Crystal record: V3Zn (P4/mmm)

V3Zn was modelled from V3Al (P4/mmm; itself a constructed crystal) by replacing Al by Zn.

Method
The DFT code relaxed the cell in r2SCAN, with the DFT code's soft PAW datasets, plane waves to 500 eV, Gaussian smearing of 0.1 eV. A copy was also relaxed with the hybrid HSE06.

Computing times, on virtual CPUs of a shared AMD EPYC server
Method | k-points | One run
r2SCAN | 12×12×6 | 24 s on 1 CPU
r2SCAN+SOC | 12×12×6 | 2.2 min on 2 CPUs
HSE06 | 10×10×5 | 38 s on 2 CPUs
One run is the wall time to compute the 4-atom cell from scratch, at fixed geometry with those k-points, plus any analysis of its bands, orbitals and charges, which differs between methods.

The plasma energy is the unscreened one, from the bands' slopes on the Fermi surface, which was sampled on a fine grid of its own, and not on the k-mesh. It is not the plasmon's energy, which is shifted by transitions between bands. Among metals that have been measured, Drude fits to optical data mostly come within 10% of such values for simple and noble metals. They are up to about 40% lower for transition metals and their compounds, and lower still for strongly correlated ones. The mean over directions is a root mean square. The resistivity is only the part that phonons cause in a perfect, ordered crystal, by the Boltzmann equation with harmonic phonons and no thermal expansion. In tests, half of 74 compounds measured 1.1 to 2 times r2SCAN's value, or 1.2 to 2.1 times PBEsol's, in part from their defects. A quarter measured more, carbides often several times as much, and a few about a third less than was computed. With a mean free path under about 3 nm a real metal's resistivity begins to saturate. That is left out, and may be why PBEsol puts titanium's and vanadium's about 25% high. Vanadium's is 60% high in r2SCAN, which makes its coupling too strong. The mean over directions is the inverse of the mean conductivity, and is near a polycrystal's value. HSE06 tends to make a metal's bands too wide and its moments too large, so a GGA is often nearer to measurement.

Structure
Tetragonal, P4/mmm (No. 123), with a = 3.042 Å, c = 5.786 Å
Zn 1b (0, 0, 1/2)
V 1a (0, 0, 0), 2h (1/2, 1/2, 0.234)

Stability
At 0 K, r2SCAN finds no imaginary vibration in a supercell of 128 atoms.

Properties
Method | Formation energy (eV/atom) | Volume per atom (Å³) | Resistivity from phonons at 300 K (mean over directions), in μΩ cm | Drude plasma energy (mean over directions), in eV
r2SCAN | −0.022 | 13.38 | 41.6 | 4.33
HSE06 | −0.017 | 13.36 | n/a | n/a

It has no band gap in r2SCAN, and the states at the Fermi level are mainly V d. It has none in HSE06 either.